Relaxed surfaces of PbIn2S4 (Pnma)

Miller indices refer to the conventional cell with roughly a = 11.7 Å, b = 3.9 Å, c = 13.8 Å. A slab's termination, or an adsorbate's site, needn't be the most stable one. Unless it was free, the lattice is the bulk crystal's, which may come from another functional.

A (100) slab (8 In, 4 Pb and 16 S atoms), relaxed in r2SCAN+rVV10:
28
Lattice="3.8523 0 0 0 13.7336 0 0 0 25.3887" pbc="T T F"
S 0.963 4.32 6.907
S 2.889 1.117 7.29
In 2.889 5.752 7.844
S 0.963 7.568 7.987
Pb 0.963 2.448 8.806
In 2.889 12.994 8.771
S 0.963 11.475 9.135
Pb 2.889 8.873 9.732
S 2.889 4.728 10.216
S 2.889 0.183 11.176
S 0.963 7.879 11.662
In 0.963 5.349 11.779
In 0.963 12.22 11.859
S 2.889 10.666 12.362
S 0.963 3.068 13.026
In 2.889 1.513 13.53
In 2.889 8.384 13.609
S 2.889 5.855 13.727
S 0.963 13.551 14.212
S 0.963 9.006 15.172
Pb 0.963 4.861 15.657
S 2.889 2.259 16.254
In 0.963 0.739 16.617
Pb 2.889 11.286 16.582
S 2.889 6.166 17.402
In 0.963 7.981 17.544
S 0.963 12.617 18.098
S 2.889 9.414 18.481

A (100) slab (8 In, 4 Pb and 16 S atoms), relaxed in r2SCAN+rVV10 with the first 12 atoms held:
28
Lattice="3.8523 0 0 0 13.7336 0 0 0 26.2266" pbc="T T F"
In 2.889 12.209 10.968
In 2.889 5.502 11.118
S 2.889 1.009 11.225
S 0.963 7.251 11.637
S 0.963 11.486 12.593
Pb 0.963 2.237 13.141
Pb 2.889 9.104 13.086
S 2.889 4.619 13.634
S 2.889 0.384 14.59
S 0.963 7.876 15.002
In 0.963 12.369 15.108
In 0.963 5.342 15.259
Pb 2.889 13.275 7.017
S 2.889 2.107 7.653
S 2.889 6.715 8.653
S 0.963 12.917 8.858
In 0.963 1.764 9.313
In 0.963 8.241 9.354
S 2.889 10.024 9.656
S 0.963 3.882 10.675
S 2.889 10.749 15.552
S 0.963 3.157 16.571
In 2.889 1.374 16.873
In 2.889 8.631 16.913
S 2.889 6.05 17.369
S 0.963 13.582 17.574
S 0.963 8.973 18.574
Pb 0.963 6.408 19.21

A (302) slab (24 In, 12 Pb and 48 S atoms), relaxed in r2SCAN+rVV10 with the first 30 atoms held:
84
Lattice="3.8523 0 0 0 47.433 0 0 0 24.2497" pbc="T T F"
S 0.963 28.927 10.235
S 2.889 18.506 10.612
S 0.963 9.233 10.713
S 2.889 32.202 10.665
S 2.889 1.397 10.835
S 0.963 35.394 10.977
S 2.889 5.726 11.139
S 0.963 24.774 11.503
Pb 2.889 27.102 11.843
Pb 0.963 3.413 11.891
In 2.889 22.998 11.919
In 2.889 46.501 11.867
In 0.963 30.94 11.982
S 2.889 43.882 11.999
In 2.889 10.593 12.058
In 0.963 7.159 12.192
S 0.963 21.303 12.251
In 2.889 34.245 12.268
In 0.963 42.187 12.331
Pb 2.889 14.339 12.359
In 0.963 18.684 12.382
Pb 0.963 38.083 12.407
S 2.889 40.411 12.747
S 0.963 12.026 13.111
S 2.889 29.791 13.272
S 0.963 16.355 13.415
S 2.889 8.519 13.537
S 0.963 32.983 13.585
S 0.963 46.679 13.637
S 2.889 36.258 14.015
S 3.549 0.548 7.187
S 2.724 30.687 7.175
S 2.909 14.269 7.258
S 1.252 38.937 7.399
S 2.99 7.51 7.502
S 0.965 17.799 7.556
S 3.306 35.318 7.581
Pb 1.064 9.321 8.046
S 2.895 26.219 8.215
Pb 0.602 32.512 8.293
S 1.067 3.842 8.538
In 1.625 0.772 8.626
In 2.895 16.444 8.6
In 2.893 28.765 8.607
In 1.394 36.526 8.594
In 2.986 5.335 8.65
In 0.982 13.397 8.762
In 3.177 39.861 8.762
In 0.968 24.629 9.007
Pb 0.967 20.014 9.082
S 2.894 22.823 9.124
Pb 3.021 43.97 9.235
S 0.948 41.694 9.702
S 2.907 11.981 9.817
S 1.04 45.959 10.032
S 0.986 15.4 10.253
S 2.866 38.039 10.363
S 0.94 27.146 13.887
S 2.912 2.352 13.997
S 2.967 19.226 14.218
S 0.981 5.771 14.433
S 2.875 23.491 14.548
Pb 1.095 21.215 15.015
S 0.968 42.362 15.126
In 2.894 40.556 15.243
Pb 2.893 45.171 15.168
In 2.909 4.355 15.487
In 1.25 25.324 15.488
In 0.968 1.308 15.649
In 1.059 12.417 15.599
In 3.551 16.98 15.623
In 0.966 36.42 15.643
S 2.993 13.91 15.712
In 3.32 28.659 15.655
Pb 2.528 32.673 15.957
S 0.968 38.966 16.034
Pb 2.99 8.431 16.204
S 1.064 10.241 16.747
S 1.38 29.867 16.669
S 2.891 47.386 16.694
S 3.178 26.248 16.851
S 0.983 3.483 16.992
S 1.622 17.204 17.063
S 0.798 34.498 17.074

A (301) slab (24 In, 12 Pb and 48 S atoms), relaxed in r2SCAN+rVV10 with the first 28 atoms held:
84
Lattice="3.8523 0 0 0 42.8439 0 0 0 25.1176" pbc="T T F"
Pb 2.889 22.76 10.977
S 2.889 27.994 11.048
In 2.889 36.312 11.019
S 2.889 5.833 11.259
In 0.963 7.657 11.278
S 2.889 9.383 11.359
S 2.889 14.465 11.408
S 2.889 1.498 11.501
In 2.889 11.958 11.856
In 0.963 26.454 12.026
S 2.889 33.946 11.961
S 0.963 31.019 12.112
Pb 2.889 39.879 12.204
S 0.963 37.453 12.384
S 2.889 18.597 12.734
Pb 0.963 16.172 12.913
S 2.889 25.031 13.006
In 2.889 29.596 13.091
S 0.963 22.105 13.156
In 0.963 1.249 13.262
S 0.963 11.709 13.617
S 0.963 41.585 13.71
S 0.963 3.824 13.759
In 2.889 5.55 13.84
S 0.963 7.373 13.859
In 0.963 19.738 14.099
S 0.963 28.057 14.07
Pb 0.963 33.291 14.141
S 2.889 19.539 7.132
S 2.889 22.964 7.226
S 2.889 40.792 7.16
S 2.889 27.458 7.326
Pb 2.889 35.505 7.461
In 0.963 21.189 7.594
S 2.889 14.367 7.707
S 2.889 4.049 7.813
Pb 2.889 11.684 7.9
S 0.963 1.053 8.212
In 2.889 25.231 8.228
In 0.963 39.682 8.268
In 2.889 6.281 8.609
S 0.963 7.807 8.556
S 2.889 31.595 8.748
Pb 0.963 28.877 8.84
S 2.889 37.798 8.898
S 0.963 34.907 9.204
In 2.889 42.725 9.294
In 0.963 14.624 9.375
In 2.889 18.804 9.611
Pb 0.963 3.326 9.705
S 0.963 11.998 9.751
S 0.963 17.158 9.918
S 0.963 24.935 9.856
S 0.963 20.642 10.058
In 0.963 32.495 10.096
S 0.963 41.029 10.357
S 2.889 15.022 14.76
In 2.889 23.556 15.022
S 2.889 35.409 15.059
S 2.889 38.893 15.2
S 2.889 31.116 15.261
S 2.889 1.209 15.367
Pb 2.889 9.881 15.413
In 0.963 37.247 15.507
In 2.889 41.426 15.742
In 0.963 13.326 15.824
S 2.889 21.143 15.914
S 0.963 18.252 16.22
Pb 2.889 27.174 16.278
S 0.963 24.456 16.369
In 0.963 6.925 16.508
S 2.889 5.4 16.562
In 2.889 16.369 16.85
S 2.889 12.154 16.905
In 0.963 30.82 16.89
Pb 0.963 1.522 17.218
S 0.963 9.158 17.305
S 0.963 41.684 17.411
In 2.889 34.861 17.524
Pb 0.963 20.546 17.657
S 0.963 28.593 17.791
S 0.963 33.087 17.892
S 0.963 15.258 17.958
S 0.963 36.512 17.985

A (001) slab (8 In, 4 Pb and 16 S atoms), relaxed in r2SCAN+rVV10 with the first 12 atoms held:
28
Lattice="3.8523 0 0 0 11.7514 0 0 0 27.2901" pbc="T T F"
S 2.889 6.925 11.221
In 2.889 0.943 11.576
In 0.963 5.083 11.736
Pb 0.963 8.841 12.449
S 2.889 3.458 12.459
S 0.963 0.391 13.213
S 0.963 6.267 14.077
Pb 0.963 2.965 14.841
S 2.889 9.334 14.831
In 0.963 10.959 15.554
In 2.889 6.819 15.714
S 2.889 1.049 16.069
S 2.889 11.488 7.189
S 0.963 8.164 7.846
Pb 2.889 2.33 8.012
In 0.963 10.62 8.642
In 2.889 6.75 8.75
S 0.963 4.897 9.069
S 0.963 1.457 9.768
S 2.889 10.323 10.581
S 2.889 4.447 16.71
S 0.963 7.333 17.522
S 0.963 10.773 18.222
In 2.889 0.874 18.54
In 0.963 4.744 18.648
Pb 2.889 8.206 19.278
S 0.963 2.288 19.444
S 2.889 5.612 20.101
